Relaxed point defects in Ga2S2Te (Cc)

Each is one defect in a periodic cell, named by the atoms that it adds and removes. Nearby atoms may have rearranged, and its site needn't be the most stable one. Unless it was free, the lattice is the bulk crystal's, which may come from another functional.

Ga in place of one Te atom (Ga21S20Te9, charge -3), loosely relaxed in r2SCAN+rVV10:
50
Lattice="7.9159 0 6.2983 9.4604 3.4319 -5.937 -5.7921 10.2957 -0.1205" pbc="T T T"
Te 5.563 10.918 -5.588
Ga 3.319 7.888 -3.764
Ga 9.539 3.978 -3.709
Ga 1.851 11.025 -3.739
Ga 7.552 7.316 -3.622
S 7.558 3.017 -3.072
S 7.726 9.651 -2.974
S 5.527 6.558 -2.941
S 5.72 13.252 -2.95
Te 3.83 2.775 -2.691
Te 9.532 6.203 -2.51
Te 3.756 10.364 -2.18
Ga -3.716 9.698 -0.883
Ga -0.009 2.825 -0.793
Ga 1.849 6.108 -0.778
Ga 5.799 6.361 -0.69
Ga 13.546 6.385 -0.66
Ga 7.857 9.739 -0.655
Ga 7.752 2.441 -0.628
Ga 11.63 9.743 -0.578
Ga 0.37 9.879 -0.627
Ga 11.58 2.986 -0.481
S 0.099 0.556 -0.129
S 0.013 7.325 -0.115
S 11.694 7.527 -0.056
S -1.875 10.813 -0.072
S -1.914 3.942 -0.044
S 5.903 4.126 -0.014
S 3.755 7.335 0.016
S 6.015 10.984 0.049
S 9.634 3.939 0.22
S 9.718 10.863 0.172
Te 1.967 3.889 0.373
Ga 2.593 10.529 0.394
Te 13.602 4.13 0.487
Te 7.683 7.538 0.564
Ga 0.112 7.372 2.149
Ga 5.974 4.014 2.249
Ga 3.983 0.551 2.345
Ga 3.959 7.358 2.316
Ga 6.05 10.824 2.365
Ga 9.727 3.839 2.526
S 4.099 2.816 2.945
S 2.011 6.335 3.039
S 4.122 9.625 3.069
Te 0.26 9.701 3.143
S 7.748 2.725 3.151
S 7.906 9.798 3.2
S 9.553 5.994 3.268
Te 5.823 6.178 3.564
